Relaxed structures: amorphous Fe58Nb16Si16B10

A learned potential made each cell by melting and quenching, and DFT then relaxed it at 0 K.

A cell of the glass, with its volume free (10 B, 58 Fe, 16 Nb and 16 Si atoms), relaxed in r2SCAN:
100
Lattice="10.7007 0 0 0 10.7007 0 0 0 10.7007" pbc="T T T"
Fe 9.319 7.34 0.131
Fe 0.823 4.047 0.175
Fe 4.967 5 0.271
Fe 2.649 6.129 0.324
Nb 3.139 3.331 0.516
Fe 9.305 4.857 0.693
Si 9.671 2.556 0.888
B 5.492 9.978 0.992
Nb 5.094 7.673 1.133
Fe 9.968 0.133 1.243
Nb 7.448 0.836 1.197
Fe 7.392 6.215 1.208
Fe 7.577 8.811 1.217
Fe 3.309 1.067 1.312
Fe 0.285 6.266 1.393
Si 1.589 10.09 1.55
Fe 5.392 2.747 1.928
B 5.234 0.664 1.965
Fe 1.076 1.963 1.984
B 6.217 4.698 1.97
Fe 2.337 7.657 2.092
Fe 10.376 8.598 2.098
Fe 7.906 3.464 2.439
Fe 3.801 9.664 2.35
Si 1.983 5.095 2.455
Fe 4.279 5.45 2.514
Fe 10.63 3.991 2.811
Fe 9.463 1.903 3.177
Fe 8.655 10.276 3.166
Si 8.278 7.903 3.305
Nb 6.134 9.606 3.278
Si 0.216 0.038 3.542
Fe 2.412 0.59 3.542
Fe 6.343 6.486 3.457
Nb 3.169 3.123 3.682
Si 0.308 6.866 3.716
Fe 4.679 1.129 3.833
Fe 6.02 3.916 3.903
Nb 8.717 5.358 3.969
Fe 1.742 8.948 4.016
Fe 7.03 1.384 4.129
Fe 4.329 7.961 4.076
B 3.765 9.981 4.393
Fe 2.539 6.642 4.51
Fe 1.036 2.087 4.703
Fe 9.97 8.909 4.682
Fe 1.154 4.825 4.948
Fe 4.226 5.111 5.002
Si 10.032 3.506 5.306
Fe 7.738 9.744 5.32
Si 6.326 7.921 5.413
Nb 9.433 0.971 5.523
Fe 7.802 3.181 5.596
Fe 6.61 5.394 5.777
Fe 8.487 7.318 5.827
Fe 5.331 10.271 5.818
Fe 3.107 0.855 5.862
Nb 5.22 2.58 6.072
Si 2.809 8.68 6.108
Fe 0.943 10.124 6.202
Nb 0.412 7.231 6.39
Fe 2.74 3.454 6.498
Fe 4.528 7.254 6.524
Si 7.157 0.935 6.798
Fe 2.586 6.032 6.887
Fe 9.114 5.208 6.968
Si 0.778 1.689 7.089
Fe 9.431 9.416 7.051
Si 0.778 4.532 7.34
Si 4.742 4.956 7.33
Fe 6.985 9.163 7.606
B 3.517 1.922 7.724
Fe 7.067 3.908 7.795
Fe 6.658 6.694 7.842
Si 4.485 9.177 7.935
Fe 9.356 0.904 8.037
Fe 2.499 0.11 8.065
Fe 5.069 0.644 8.168
Si 9.01 7.415 8.188
Si 0.756 9.113 8.45
Fe 1.921 2.748 8.757
Nb 9.752 3.26 8.933
Fe 4.736 3.176 8.956
Fe 2.772 4.855 8.996
B 5.898 5.03 9.122
Nb 4.219 6.947 9.143
Fe 7.229 1.271 9.178
Nb 0.471 6.28 9.265
Fe 8.159 5.597 9.388
B 3.37 1.411 9.559
Nb 8.967 9.626 9.735
Fe 6.218 9.62 9.84
B 7.347 7.739 9.901
Nb 0.893 0.914 10.099
B 9.138 1.199 10.146
B 6.266 6.41 10.076
Nb 3.397 9.634 10.297
Fe 5.226 1.294 10.58
Nb 7.093 3.552 10.613
Fe 0.887 8.435 10.687

A cell of the glass, with its volume free (10 B, 58 Fe, 16 Nb and 16 Si atoms), relaxed in r2SCAN:
100
Lattice="10.6868 0 0 0 10.6868 0 0 0 10.6868" pbc="T T T"
Fe 9.492 7.787 0.254
Fe 2.582 1.976 0.429
Si 2.259 6.029 0.398
Nb 9.601 4.356 0.621
Si 7.058 7.471 0.584
Si 1.229 10.679 0.556
Fe 0.107 2.067 0.937
Fe 3.156 8.169 0.939
Fe 8.243 1.657 1.036
Fe 7.321 5.239 1.007
Nb 5.782 3.182 1.203
Nb 4.818 6.226 1.338
Fe 3.512 10.49 1.368
Nb 7.892 9.699 1.491
Fe 1.632 3.986 1.797
Fe 0.22 6.115 1.791
Fe 5.861 0.613 1.992
Nb 0.394 8.897 2.207
Si 3.702 2.243 2.506
Si 9.001 7.459 2.513
Fe 9.675 0.663 2.712
Fe 5.325 8.82 2.671
Fe 6.867 7.025 2.921
Nb 1.628 0.8 2.991
Fe 7.956 2.898 2.961
Fe 8.88 5.181 3.121
Si 2.917 8.966 3.08
B 7.615 0.763 3.169
Fe 10.299 3.036 3.192
Nb 2.29 6.447 3.19
Fe 4.025 4.397 3.332
Si 6.378 4.772 3.283
Fe 4.15 0.172 3.726
B 0.298 5.06 3.715
Fe 8.546 9.401 4.11
B 10.573 10.029 4.126
Fe 1.76 3.662 4.151
Nb 5.754 2.247 4.251
Fe 4.809 6.482 4.279
Fe 6.325 10.43 4.61
Nb 10.459 7.248 4.675
Fe 3.246 2.119 4.925
Fe 1.578 9.306 4.925
Fe 7.749 6.117 5.04
Si 6.413 8.129 4.972
Fe 8.531 1.298 5.141
Nb 0.603 1.354 5.222
Fe 4.19 8.93 5.188
B 2.855 0.125 5.341
Si 7.694 3.612 5.28
Fe 9.982 4.004 5.479
Si 3.389 4.698 5.683
Fe 5.694 4.787 5.717
Si 2.476 7.279 5.692
Fe 1.122 5.393 5.785
B 4.563 0.544 5.895
Fe 9.99 9.804 6.115
B 7.832 10.178 6.067
Fe 6.52 1.181 6.779
Fe 4.452 2.689 6.815
Fe 1.652 3.26 6.79
Fe 4.481 7.038 6.779
B 6.412 6.516 6.865
Nb 8.287 7.951 6.869
Fe 2.431 0.951 7.185
B 6.394 3.388 7.215
Fe 10.041 6.072 7.22
Fe 0.885 7.892 7.224
Fe 10.397 1.582 7.329
Fe 7.798 5.05 7.252
Fe 3.038 9.295 7.313
Fe 8.331 2.565 7.352
Nb 5.94 9.274 7.393
Fe 8.601 0.019 7.916
Fe 5.054 4.971 8.027
Si 0.652 10.153 8.082
Fe 4.636 0.568 8.229
Fe 10.176 4.003 8.292
Nb 2.313 5.508 8.256
Si 3.033 2.732 8.741
Fe 9.857 8.414 8.683
Fe 5.358 2.771 9.102
Fe 6.143 6.804 9.087
Fe 3.78 7.679 9.136
Fe 1.095 1.437 9.276
Fe 8.547 6.32 9.309
Si 7.725 9.019 9.449
Nb 7.511 3.827 9.465
Fe 7.016 0.808 9.639
Fe 9.417 2.029 9.584
Fe 0.19 6.021 9.626
Fe 2.942 10.346 9.601
B 4.193 5.826 9.755
Nb 1.283 8.256 10.032
Si 1.184 3.716 10.073
B 5.526 4.797 10.215
Fe 9.709 10.414 10.317
Nb 5.338 9.263 10.481
Si 4.796 1.109 10.577
Fe 3.542 4.102 10.624

A cell of the glass, with its volume free (10 B, 58 Fe, 16 Nb and 16 Si atoms), relaxed in r2SCAN:
100
Lattice="10.707 0 0 0 10.707 0 0 0 10.707" pbc="T T T"
B 2.867 6.871 0.115
Fe 9.282 3.838 0.188
Fe 0.788 7.842 0.243
Fe 6.513 9.74 0.314
Fe 7.137 7.032 0.692
B 9.409 7.584 0.945
Fe 2.44 1.457 0.965
Fe 3.975 10.195 0.951
Fe 1.021 3.551 1.087
Si 10.492 5.748 1.075
B 8.192 0.066 1.164
Si 4.991 3.146 1.308
Nb 4.513 5.7 1.368
Nb 10.258 1.36 1.451
Fe 10.001 9.627 1.554
Si 7.129 4.76 1.709
Si 1.534 9.875 1.75
Fe 3 8.02 1.877
Nb 7.297 2.155 2.024
Fe 1.955 5.919 2.109
B 6.435 10.563 2.122
Fe 5.521 8.316 2.302
Fe 2.937 3.335 2.429
Fe 9.782 3.914 2.542
Nb 8.039 8.647 2.62
Fe 8.771 6.197 2.656
Fe 0.212 7.725 2.715
Fe 4.775 1.364 2.85
B 1.133 4.258 2.977
Fe 8.286 0.25 3.16
Fe 2.369 0.786 3.246
Fe 6.337 6.22 3.343
Si 4.023 9.792 3.291
Fe 5.209 3.846 3.627
Fe 7.75 3.951 3.798
Fe 4.001 6.83 3.821
B 1.89 7.03 3.905
Nb 10.612 10.333 3.928
Si 9.291 2.1 3.962
Fe 0.879 2.571 4.016
Fe 6.131 10.211 4.111
B 3.191 2.341 4.281
Fe 2.175 9.167 4.412
Nb 10.644 5.547 4.476
Nb 2.66 4.751 4.654
B 0.576 7.865 4.811
Fe 9.208 7.812 4.954
Fe 6.661 7.933 4.961
Fe 4.141 0.532 5.229
Fe 7.091 1.528 5.175
Si 7.844 5.768 5.196
Fe 8.307 9.949 5.298
Fe 4.376 8.568 5.377
Fe 1.723 0.981 5.587
Fe 6.25 3.734 5.775
Fe 8.751 3.414 5.933
Fe 2.316 7.117 6.036
Fe 9.868 1.106 6.103
Fe 4.061 2.81 6.062
Nb 5.099 5.988 6.211
Fe 0.509 9.488 6.213
Fe 0.541 3.23 6.536
B 0.98 5.463 6.546
Fe 9.519 5.412 6.841
Nb 6.117 9.813 6.791
B 7.97 0.495 6.892
Fe 10.633 7.36 6.869
Fe 7.764 7.286 7.131
Nb 2.942 9.859 7.181
Fe 9.039 9.382 7.477
Si 2.522 1.934 7.638
Nb 2.725 4.546 7.613
Si 7.42 4.837 7.604
Fe 7.151 2.249 7.69
Fe 0.73 0.428 7.935
Fe 4.852 1.367 7.912
Si 5.195 3.902 7.958
Si 4.353 7.822 7.966
Si 9.325 1.072 8.464
Fe 9.101 3.482 8.515
Si 0.299 4.899 8.494
Fe 1.872 6.928 8.491
Si 0.522 8.842 8.648
Si 6.961 0.26 8.968
Fe 6.99 8.536 8.997
Si 6.32 6.392 9.127
Fe 4.852 9.888 9.172
Fe 4.075 5.902 9.278
Fe 2.96 0.591 9.511
Nb 0.735 2.499 9.508
Nb 9.048 6.443 9.506
Fe 2.769 8.817 9.922
Nb 3.519 3.234 9.964
Nb 6.666 3.962 10.085
Nb 9.041 9.465 10.105
Fe 1.702 5.276 10.337
Fe 0.879 10.544 10.291
Fe 8.23 1.647 10.356
Fe 4.881 7.837 10.56
Fe 5.369 1.192 10.702

A cell of the glass, with its volume free (10 B, 58 Fe, 16 Nb and 16 Si atoms), relaxed in r2SCAN:
100
Lattice="10.6916 0 0 0 10.6916 0 0 0 10.6916" pbc="T T T"
Fe 1.514 3.966 0.111
Fe 3.83 8.897 0.16
Nb 8.169 9.796 0.21
B 10.533 9.264 0.412
Fe 1.68 10.295 0.358
Si 5.742 4.857 0.513
Si 4.086 0.865 0.57
Fe 7.321 6.937 0.699
Fe 9.095 1.627 1.079
Fe 3.866 3.361 1.205
Nb 3.345 6.236 1.187
B 5.331 7.68 1.162
Fe 0.682 6.104 1.404
Nb 6.696 1.601 1.459
Fe 10.108 3.754 1.485
Fe 5.575 9.94 1.591
Nb 1.584 1.872 1.719
Si 9.148 6.078 1.934
Fe 10.511 10.639 1.942
Fe 7.718 4.339 1.971
Fe 1.271 8.387 2.099
Fe 9.351 8.353 2.085
Si 6.942 8.251 2.624
Nb 2.869 10.314 2.624
Fe 5.717 5.956 2.692
Fe 4.638 1.527 2.875
Fe 8.278 10.402 2.884
Fe 4.292 8.164 2.96
Nb 1.685 4.395 3.083
B 1.986 6.71 3.149
Fe 9.837 2.081 3.394
Fe 4.157 3.955 3.434
Fe 6.351 3.404 3.523
Fe 9.902 4.614 3.725
Fe 10.605 6.933 3.775
Si 10.565 9.368 3.877
Si 7.67 5.548 4.127
Si 7.337 1.413 4.19
Si 2.71 2.072 4.17
Fe 3.7 6.214 4.285
Nb 5.911 10.043 4.357
Fe 2.17 8.365 4.508
Fe 6.082 7.274 4.732
Fe 1.125 0.329 4.924
Nb 8.38 8.354 4.85
Fe 3.539 10.656 4.898
Fe 1.533 5.867 5.247
Fe 5.088 2.106 5.308
Fe 9.296 0.495 5.365
Nb 8.286 3.343 5.476
Fe 3.128 3.98 5.57
Nb 0.537 2.978 5.653
Nb 5.496 4.82 5.679
Fe 4.356 8.393 5.796
Fe 10.057 5.496 5.947
Nb 0.101 8.322 6.3
Fe 2.715 1.591 6.614
Nb 7.888 6.282 6.695
Fe 2.489 9.544 6.675
Fe 6.988 1.141 6.834
Fe 6.655 9.098 6.795
Si 4.773 0.007 6.915
B 6.505 3.22 6.964
Nb 3.173 6.326 7.242
Fe 0.501 0.137 7.287
B 0.866 6.287 7.271
B 8.695 8.354 7.263
Si 5.633 6.951 7.366
Fe 9.559 1.913 7.515
Fe 4.682 2.476 7.719
Si 2.612 3.835 7.8
Fe 8.529 10.321 7.884
Si 10.679 4.368 7.951
Fe 8.299 3.872 8.055
Fe 1.026 2.296 8.327
Fe 9.82 6.626 8.297
Fe 1.652 8.101 8.361
B 6.634 2.506 8.548
Fe 5.918 4.635 8.502
Fe 4.401 8.643 8.45
Nb 2.791 0.095 8.871
Fe 7.374 8.168 8.925
Si 10.123 8.991 8.865
Nb 5.834 0.121 9.351
Fe 8.126 1.436 9.435
Fe 1.36 5.904 9.415
Si 7.725 5.878 9.356
B 3.221 7.061 9.55
Fe 3.179 2.466 9.66
Fe 3.763 4.829 9.661
Fe 5.307 6.79 9.799
Fe 10.405 0.423 9.862
Si 10.071 2.774 9.924
B 1.355 1.632 10.149
Fe 5.486 2.742 10.188
Fe 9.775 5.056 10.229
Fe 7.73 3.632 10.395
B 5.989 8.706 10.488
Fe 9.724 7.399 10.586
Si 1.593 7.903 10.633
